Relaxed surfaces of NdRhIn2 (Cmcm)

Miller indices refer to the conventional cell with roughly a = 4.4 Å, b = 10.1 Å, c = 7.8 Å. A slab's termination, or an adsorbate's site, needn't be the most stable one. Unless it was free, the lattice is the bulk crystal's, which may come from another functional.

A (010) slab (12 In, 6 Nd and 6 Rh atoms), relaxed in PBEsol:
24
Lattice="4.3973 0 0 0 7.8272 0 0 0 29.4302" pbc="T T F"
Nd 0 5.87 7.977
In 2.199 0.446 8.475
In 2.199 3.467 8.475
Rh 0 1.957 9.296
Rh 2.199 5.87 9.935
In 0 4.301 10.723
In 0 7.44 10.723
Nd 2.199 1.957 11.476
Nd 2.199 5.87 12.848
In 0 0.384 13.659
In 0 3.53 13.659
Rh 2.199 1.957 14.307
Rh 0 5.87 15.124
In 2.199 4.297 15.771
In 2.199 7.443 15.771
Nd 0 1.957 16.582
Nd 0 5.87 17.954
In 2.199 0.387 18.708
In 2.199 3.526 18.708
Rh 0 1.957 19.495
Rh 2.199 5.87 20.134
In 0 4.36 20.955
In 0 7.381 20.955
Nd 2.199 1.957 21.453

A (170) slab (32 In, 16 Nd and 16 Rh atoms), relaxed in PBEsol:
64
Lattice="7.8272 0 0 0 16.2125 0 0 0 26.6515" pbc="T T F"
In 4.291 13.669 7.903
In 7.45 13.669 7.903
Nd 1.957 15.964 8.079
Rh 5.87 11.483 8.264
In 0.527 10.955 9.058
In 3.386 10.955 9.058
In 4.367 1.665 9.169
In 7.374 1.665 9.169
Rh 5.87 15.533 9.244
Nd 1.957 3.922 9.3
Nd 5.87 8.831 9.303
Rh 1.957 13.378 9.282
In 4.329 5.857 10.387
In 7.411 5.857 10.387
Rh 1.957 1.189 10.54
Rh 5.87 3.535 10.515
Nd 1.957 8.213 10.54
Nd 5.87 12.797 10.683
In 0.371 15.123 10.711
In 3.543 15.123 10.711
Rh 1.957 5.307 11.8
Rh 5.87 7.74 11.804
In 0.366 3.022 11.91
In 3.548 3.022 11.91
In 4.276 10.045 11.955
In 7.465 10.045 11.955
Nd 1.957 12.397 12.009
Nd 5.87 0.709 12.068
Nd 5.87 4.795 13.249
In 0.369 7.16 13.157
In 3.544 7.16 13.157
Rh 1.957 9.462 13.31
Rh 5.87 11.894 13.342
Nd 1.957 0.349 13.402
In 4.283 14.197 13.494
In 7.458 14.197 13.494
Nd 1.957 4.435 14.584
Nd 5.87 8.96 14.643
In 4.279 2.122 14.741
In 7.461 2.122 14.741
In 0.363 11.312 14.696
In 3.551 11.312 14.696
Rh 1.957 13.617 14.848
Rh 5.87 16.05 14.852
In 4.284 6.234 15.94
In 7.457 6.234 15.94
Nd 1.957 8.559 15.969
Rh 1.957 1.609 16.136
Rh 5.87 3.955 16.111
Nd 5.87 13.144 16.112
In 0.416 15.5 16.265
In 3.498 15.5 16.265
Nd 1.957 12.525 17.348
Nd 5.87 1.222 17.351
Rh 1.957 5.824 17.408
Rh 5.87 7.979 17.369
In 0.453 3.479 17.483
In 3.461 3.479 17.483
In 4.441 10.401 17.593
In 7.3 10.401 17.593
Rh 1.957 9.874 18.387
Nd 5.87 5.392 18.573
In 0.377 7.688 18.749
In 3.537 7.688 18.749

A (130) slab (16 In, 8 Nd and 8 Rh atoms), relaxed in PBEsol:
32
Lattice="7.8272 0 0 0 8.3356 0 0 0 25.5136" pbc="T T F"
Rh 5.87 6.982 8.13
Nd 5.87 4.061 8.396
In 4.255 0.857 8.476
In 7.486 0.857 8.476
In 0.512 6.177 8.75
In 3.401 6.177 8.75
Nd 1.957 3.057 9.365
Rh 1.957 0.005 9.719
Rh 5.87 2.208 10.43
Nd 5.87 7.34 10.807
In 4.275 4.358 11.263
In 7.466 4.358 11.263
In 0.377 1.255 11.578
In 3.537 1.255 11.578
Nd 1.957 6.601 11.997
Rh 1.957 3.405 12.372
Rh 5.87 5.657 13.141
Nd 5.87 2.461 13.517
In 4.291 7.807 13.935
In 7.45 7.807 13.935
In 0.361 4.704 14.251
In 3.552 4.704 14.251
Nd 1.957 1.722 14.706
Rh 1.957 6.855 15.083
Rh 5.87 0.721 15.794
Nd 5.87 6.005 16.148
In 4.426 2.885 16.763
In 7.315 2.885 16.763
In 0.342 8.205 17.037
In 3.572 8.205 17.037
Nd 1.957 5.001 17.117
Rh 1.957 2.081 17.383

A (112) slab (16 In, 8 Nd and 8 Rh atoms), relaxed in PBEsol:
32
Lattice="5.5507 0 0 -2.0671 11.2461 0 0 0 25.3389" pbc="T T F"
In 3.068 1.249 7.708
In -0.492 7.474 8.14
Nd -0.587 4.088 8.297
Rh -0.217 10.145 8.25
In 2.286 6.019 8.391
Nd 2.397 9.442 8.594
Rh 2.008 3.378 9.066
In 0.411 1.052 9.165
Rh 3.454 7.424 10.555
In -0.534 9.676 10.788
Nd 3.154 1.369 11.061
In 3.345 4.704 11.077
Nd 0.63 6.547 11.303
In 0.483 3.257 11.382
Rh 0.227 0.543 11.959
In 2.2 9.435 12.032
In 3.351 6.908 13.307
Rh 1.84 4.554 13.38
In 1.584 1.84 13.957
Nd -0.63 9.796 14.036
In 4.273 0.393 14.262
Nd 4.463 3.728 14.278
In 0.534 6.667 14.551
Rh 2.096 8.919 14.784
In 1.656 4.045 16.173
Rh 0.06 1.719 16.273
Nd 3.153 6.901 16.745
In 3.264 10.324 16.948
Nd 2.655 1.009 17.042
Rh 0.217 6.198 17.089
In 0.492 8.869 17.199
In 4.55 3.848 17.631
